Relaxed crystal structures

KLi2Br3 (P-4m2), relaxed in r2SCAN+rVV10:
{"group": "P-4m2", "cell": {"a": 4.002, "c": 9.876}, "sites": [["K", "1a", 0, 0, 0], ["Li", "2g", 0, 0.5, 0.3489], ["Br", "1d", 0, 0, 0.5], ["Br", "2f", 0.5, 0.5, 0.1918]]}

K4I3Br (Pm-3m), relaxed in r2SCAN+rVV10:
{"group": "Pm-3m", "cell": {"a": 6.908}, "sites": [["Br", "1a", 0, 0, 0], ["I", "3c", 0, 0.5, 0.5], ["K", "1b", 0.5, 0.5, 0.5], ["K", "3d", 0.5, 0, 0]]}

K4BiBr (I41/amd), relaxed in r2SCAN+rVV10:
{"group": "I4_1/amd", "origin": 2, "cell": {"a": 8.076, "c": 16.612}, "sites": [["K", "16f", 0.246, 0, 0], ["Bi", "4a", 0, 0.75, 0.125], ["Br", "4b", 0, 0.25, 0.375]]}

K3TeBr (R-3), relaxed in r2SCAN:
{"group": "R-3", "cell": {"a": 8.637, "c": 21.88}, "sites": [["Te", "6c", 0, 0, 0.3612], ["Br", "6c", 0, 0, 0.1444], ["K", "18f", 0.2891, 0.0059, 0.2513]]}

Cs4KBr5 (R-3m), relaxed in r2SCAN+rVV10:
{"group": "R-3m", "cell": {"a": 4.983, "c": 61.993}, "sites": [["K", "3a", 0, 0, 0], ["Cs", "6c", 0, 0, 0.2014], ["Cs", "6c", 0, 0, 0.3957], ["Br", "6c", 0, 0, 0.0971], ["Br", "6c", 0, 0, 0.3058], ["Br", "3b", 0, 0, 0.5]]}

Cs4KBr5 (R-3m), relaxed in r2SCAN:
{"group": "R-3m", "cell": {"a": 5.054, "c": 62.596}, "sites": [["K", "3a", 0, 0, 0], ["Cs", "6c", 0, 0, 0.2014], ["Cs", "6c", 0, 0, 0.3958], ["Br", "6c", 0, 0, 0.0972], ["Br", "6c", 0, 0, 0.3056], ["Br", "3b", 0, 0, 0.5]]}

K3I6Br (C2/m), relaxed in r2SCAN+rVV10:
{"group": "C2/m", "cell": {"a": 6.438, "b": 6.086, "c": 21.124, "beta": 94.16}, "sites": [["Br", "2a", 0, 0, 0], ["K", "2c", 0, 0, 0.5], ["K", "4i", 0.4212, 0, 0.0934], ["I", "4i", 0.9155, 0, 0.1744], ["I", "4i", 0.7155, 0, 0.2944], ["I", "4i", 0.5114, 0, 0.4138]]}

Na3I6Br (C2/m), no spin, relaxed in r2SCAN+rVV10:
{"group": "C2/m", "cell": {"a": 7.466, "b": 4.788, "c": 20.93, "beta": 101.51}, "sites": [["Br", "2a", 0, 0, 0], ["Na", "2c", 0, 0, 0.5], ["Na", "4i", 0.3845, 0, 0.0778], ["I", "4i", 0.7843, 0, 0.1603], ["I", "4i", 0.688, 0, 0.2885], ["I", "4i", 0.5966, 0, 0.4174]]}

Cs4KBr5 (P4/mmm), relaxed in r2SCAN+rVV10:
{"group": "P4/mmm", "cell": {"a": 4.19, "c": 21.113}, "sites": [["K", "1a", 0, 0, 0], ["Cs", "2g", 0, 0, 0.1939], ["Cs", "2g", 0, 0, 0.398], ["Br", "2h", 0.5, 0.5, 0.0904], ["Br", "2h", 0.5, 0.5, 0.2959], ["Br", "1d", 0.5, 0.5, 0.5]]}

Cs4KBr5 (R-3m), relaxed in r2SCAN+rVV10:
{"group": "R-3m", "cell": {"a": 5.956, "c": 36.438}, "sites": [["K", "3a", 0, 0, 0], ["Cs", "6c", 0, 0, 0.2008], ["Cs", "6c", 0, 0, 0.3992], ["Br", "6c", 0, 0, 0.0971], ["Br", "6c", 0, 0, 0.302], ["Br", "3b", 0, 0, 0.5]]}

K5I4Br (R-3m), relaxed in r2SCAN+rVV10:
{"group": "R-3m", "cell": {"a": 4.886, "c": 59.882}, "sites": [["Br", "3a", 0, 0, 0], ["I", "6c", 0, 0, 0.201], ["I", "6c", 0, 0, 0.3971], ["K", "6c", 0, 0, 0.098], ["K", "6c", 0, 0, 0.3039], ["K", "3b", 0, 0, 0.5]]}

K5I4Br (C2/m), relaxed in r2SCAN+rVV10:
{"group": "C2/m", "cell": {"a": 16.216, "b": 4.886, "c": 11.977, "beta": 119.51}, "sites": [["Br", "2a", 0, 0, 0], ["I", "4i", 0.8026, 0, 0.1951], ["I", "4i", 0.6031, 0, 0.401], ["K", "4i", 0.1963, 0, 0.2889], ["K", "4i", 0.4077, 0, 0.0943], ["K", "2c", 0, 0, 0.5]]}

K5I4Br (Immm), relaxed in r2SCAN+rVV10:
{"group": "Immm", "cell": {"a": 4.88, "b": 6.929, "c": 24.469}, "sites": [["Br", "2a", 0, 0, 0], ["I", "4i", 0, 0, 0.1958], ["I", "4i", 0, 0, 0.4001], ["K", "2d", 0.5, 0, 0.5], ["K", "4j", 0.5, 0, 0.092], ["K", "4j", 0.5, 0, 0.2979]]}
